Relaxed structures from a DFT study of these cases:
- pseudomorphic Pd on V(110)
- Pd (Fm-3m)

They can include metastable forms and reference structures, such as a clean host or a free molecule. Learned potentials proposed many of the starting structures, and made any amorphous part.

Whole layers (PdV8, net moment 1.1 μB), relaxed in r2SCAN+rVV10 with the first 2 atoms held:
9
Lattice="2.5766 0 0 1.7177 2.4292 0 0 0 36.7" pbc="T T F"
V 0 0 2
V 0.859 1.215 4.104
V 1.717 2.426 6.196
V 0.855 1.208 8.303
V 1.711 2.418 10.405
V 0.852 1.196 12.521
V 1.71 2.407 14.603
V 3.42 1.195 16.687
Pd 2.034 2.175 18.769

Whole layers (PdV8, net moment 1.1 μB), relaxed in r2SCAN+rVV10 with the first 2 atoms held:
9
Lattice="2.5766 0 0 1.7177 2.4292 0 0 0 36.7" pbc="T T F"
V 0 0 2
V 0.859 1.215 4.104
V 0.001 0 6.196
V 0.862 1.216 8.301
V 0.006 0.002 10.402
V 0.865 1.22 12.518
V 0.007 0.009 14.6
V 0.874 1.22 16.684
Pd 2.259 0.239 18.766

Whole layers (PdV8), relaxed in PBEsol with the first 2 atoms held:
9
Lattice="2.5623 0 0 1.7082 2.4158 0 0 0 36.4963" pbc="T T F"
V 0 0 1.989
V 0.854 1.208 4.081
V 2.563 0.002 6.151
V 3.418 1.213 8.246
V 2.562 0.006 10.334
V 3.418 1.214 12.439
V 2.563 0.006 14.514
V 3.406 1.222 16.584
Pd 2.039 2.188 18.663

Whole layers (PdV8), relaxed in rev-vdW-DF2 with the first 2 atoms held:
9
Lattice="2.5773 0 0 1.7182 2.4299 0 0 0 36.7099" pbc="T T F"
V 0 0 2.001
V 0.859 1.215 4.105
V 1.717 2.424 6.188
V 0.856 1.201 8.295
V 1.712 2.408 10.396
V 0.853 1.183 12.514
V 1.712 2.394 14.6
V 0.843 1.184 16.683
Pd 2.048 2.155 18.783

Whole layers (PdV8), relaxed in RPBE with the first 2 atoms held:
9
Lattice="2.6165 0 0 1.7443 2.4669 0 0 0 37.2685" pbc="T T F"
V 0 0 2.031
V 0.872 1.233 4.167
V 1.744 2.462 6.279
V 0.87 1.224 8.419
V 1.74 2.452 10.552
V 0.869 1.211 12.7
V 1.741 2.441 14.819
V 0.859 1.212 16.923
Pd 2.073 2.206 19.045

Whole layers (Pd2V8, net moment 1.1 μB), relaxed in r2SCAN+rVV10 with the first 2 atoms held:
10
Lattice="2.5766 0 0 1.7177 2.4292 0 0 0 36.7" pbc="T T F"
V 0 0 2
V 0.859 1.215 4.104
V 0.002 0.002 6.197
V 3.439 1.221 8.3
V 2.581 0.011 10.405
V 0.868 1.228 12.524
V 0.019 0.009 14.6
V 0.891 1.216 16.656
Pd 1.977 2.272 18.738
Pd 1.431 0.835 21.054

Whole layers (Pd2V8, net moment 1.1 μB), relaxed in r2SCAN+rVV10 with the first 2 atoms held:
10
Lattice="2.5766 0 0 1.7177 2.4292 0 0 0 36.7" pbc="T T F"
V 0 0 2
V 0.859 1.215 4.104
V 4.291 2.427 6.198
V 3.426 1.209 8.301
V 4.277 2.42 10.406
V 3.415 1.2 12.526
V 4.279 2.408 14.603
V 0.854 1.185 16.658
Pd 1.966 2.221 18.74
Pd 3.367 1.231 21.052

Whole layers (Pd2V8), relaxed in PBEsol with the first 2 atoms held:
10
Lattice="2.5623 0 0 1.7082 2.4158 0 0 0 36.4963" pbc="T T F"
V 0 0 1.989
V 0.854 1.208 4.081
V 2.561 0.002 6.152
V 3.414 1.213 8.245
V 2.558 0.009 10.333
V 3.415 1.218 12.442
V 0.006 0.008 14.509
V 0.87 1.211 16.564
Pd 2.006 2.222 18.645
Pd 3.402 1.237 20.941

Whole layers (Pd2V8), relaxed in rev-vdW-DF2 with the first 2 atoms held:
10
Lattice="2.5773 0 0 1.7182 2.4299 0 0 0 36.7099" pbc="T T F"
V 0 0 2
V 0.859 1.215 4.105
V 1.715 2.425 6.191
V 3.427 1.203 8.296
V 4.279 2.409 10.399
V 0.841 1.185 12.523
V 1.704 2.394 14.602
V 0.854 1.174 16.669
Pd 1.998 2.191 18.769
Pd 3.4 1.203 21.101

Whole layers (Pd2V8), relaxed in RPBE with the first 2 atoms held:
10
Lattice="2.6165 0 0 1.7443 2.4669 0 0 0 37.2685" pbc="T T F"
V 0 0 2.031
V 0.872 1.233 4.167
V 1.745 2.466 6.28
V 3.488 1.234 8.418
V 2.615 0.001 10.553
V 3.488 1.235 12.704
V 1.748 2.465 14.817
V 0.886 1.224 16.905
Pd 2.043 2.255 19.027
Pd 3.468 1.246 21.401

Whole layers (Pd3V8, net moment 1.1 μB), relaxed in r2SCAN+rVV10 with the first 2 atoms held:
11
Lattice="2.5766 0 0 1.7177 2.4292 0 0 0 36.7" pbc="T T F"
V 0 0 2
V 0.859 1.215 4.104
V 1.717 2.428 6.197
V 3.432 1.211 8.3
V 4.287 2.423 10.403
V 0.852 1.205 12.521
V 1.718 2.413 14.603
V 0.87 1.191 16.665
Pd 2.029 2.192 18.759
Pd 3.407 1.217 21.07
Pd 1.959 2.245 23.349

Whole layers (Pd3V8, net moment 1.1 μB), relaxed in r2SCAN+rVV10 with the first 2 atoms held:
11
Lattice="2.5766 0 0 1.7177 2.4292 0 0 0 36.7" pbc="T T F"
V 0 0 2
V 0.859 1.215 4.104
V 1.717 2.425 6.197
V 0.854 1.204 8.3
V 1.708 2.411 10.403
V 0.848 1.186 12.522
V 1.711 2.389 14.603
V 0.859 1.165 16.666
Pd 2.013 2.169 18.762
Pd 3.359 1.217 21.071
Pd 2.16 0.24 23.345

Whole layers (Pd3V8), relaxed in PBEsol with the first 2 atoms held:
11
Lattice="2.5623 0 0 1.7082 2.4158 0 0 0 36.4963" pbc="T T F"
V 0 0 1.989
V 0.854 1.208 4.081
V 1.707 2.413 6.151
V 3.41 1.2 8.245
V 4.259 2.402 10.332
V 0.842 1.187 12.441
V 1.7 2.389 14.512
V 0.849 1.178 16.572
Pd 2.017 2.164 18.668
Pd 3.349 1.224 20.967
Pd 2.149 0.26 23.224

Whole layers (Pd3V8), relaxed in rev-vdW-DF2 with the first 2 atoms held:
11
Lattice="2.5773 0 0 1.7182 2.4299 0 0 0 36.7099" pbc="T T F"
V 0 0 2
V 0.859 1.215 4.105
V 0.003 0.003 6.19
V 3.443 1.226 8.296
V 2.588 0.022 10.397
V 3.452 1.245 12.519
V 2.598 0.033 14.604
V 3.459 1.249 16.675
Pd 2.049 2.248 18.79
Pd 3.388 1.303 21.122
Pd 2.178 0.335 23.416

Whole layers (Pd3V8), relaxed in RPBE with the first 2 atoms held:
11
Lattice="2.6165 0 0 1.7443 2.4669 0 0 0 37.2685" pbc="T T F"
V 0 0 2.031
V 0.872 1.233 4.167
V 0.002 0.001 6.28
V 0.876 1.237 8.419
V 0.006 0.006 10.553
V 0.883 1.24 12.703
V 0.019 0.003 14.821
V 0.898 1.233 16.913
Pd 2.087 2.243 19.05
Pd 3.456 1.278 21.425
Pd 2.235 0.29 23.754

Whole layers (PdV8, net moment 0.3 μB), relaxed in r2SCAN+rVV10 with the first 2 atoms held:
9
Lattice="2.5766 0 0 1.7177 2.4292 0 0 0 36.7" pbc="T T F"
V 0 0 2
V 0.859 1.215 4.104
V 1.718 2.429 6.198
V 0.861 1.213 8.3
V 1.722 2.428 10.411
V 0.861 1.216 12.512
V 2.575 0.004 14.536
Pd 3.309 1.306 16.709
V 1.891 2.309 18.883

Whole layers (PdV8, net moment 2.6 μB), relaxed in r2SCAN+rVV10 with the first 2 atoms held:
9
Lattice="2.5766 0 0 1.7177 2.4292 0 0 0 36.7" pbc="T T F"
V 0 0 2
V 0.859 1.215 4.104
V 2.574 0 6.198
V 3.43 1.214 8.299
V 4.288 2.427 10.411
V 3.431 1.212 12.509
V 1.716 2.426 14.533
Pd 0.978 1.126 16.711
V 2.453 0.083 18.875

Whole layers (PdV8, net moment 0.3 μB), relaxed in r2SCAN+rVV10 with the first 2 atoms held:
9
Lattice="2.5766 0 0 1.7177 2.4292 0 0 0 36.7" pbc="T T F"
V 0 0 2
V 0.859 1.215 4.104
V 2.578 0.003 6.198
V 0.863 1.221 8.3
V 0.009 0.008 10.412
V 0.872 1.223 12.513
V 0.018 0.007 14.538
Pd 1.01 1.129 16.711
V 2.431 0.126 18.885

Whole layers (PdV8), relaxed in PBEsol with the first 2 atoms held:
9
Lattice="2.5623 0 0 1.7082 2.4158 0 0 0 36.4963" pbc="T T F"
V 0 0 1.989
V 0.854 1.208 4.081
V 1.709 2.415 6.153
V 0.855 1.207 8.245
V 2.558 0.003 10.342
V 3.407 1.213 12.428
V 2.55 0.007 14.462
Pd 3.166 1.384 16.632
V 1.758 2.378 18.784

Whole layers (PdV8), relaxed in rev-vdW-DF2 with the first 2 atoms held:
9
Lattice="2.5773 0 0 1.7182 2.4299 0 0 0 36.7099" pbc="T T F"
V 0 0 2.001
V 0.859 1.215 4.105
V 1.72 2.428 6.19
V 0.864 1.212 8.293
V 0.001 0 10.402
V 3.433 1.217 12.499
V 2.57 0.001 14.544
Pd 3.188 1.387 16.733
V 1.775 2.385 18.91

Whole layers (PdV8, net moment 0.3 μB), relaxed in RPBE with the first 2 atoms held:
9
Lattice="2.6165 0 0 1.7443 2.4669 0 0 0 37.2685" pbc="T T F"
V 0 0 2.031
V 0.872 1.233 4.167
V 1.746 2.466 6.281
V 0.875 1.232 8.419
V 2.616 0 10.559
V 3.486 1.235 12.691
V 2.61 0.004 14.754
Pd 3.284 1.378 16.975
V 1.819 2.413 19.173
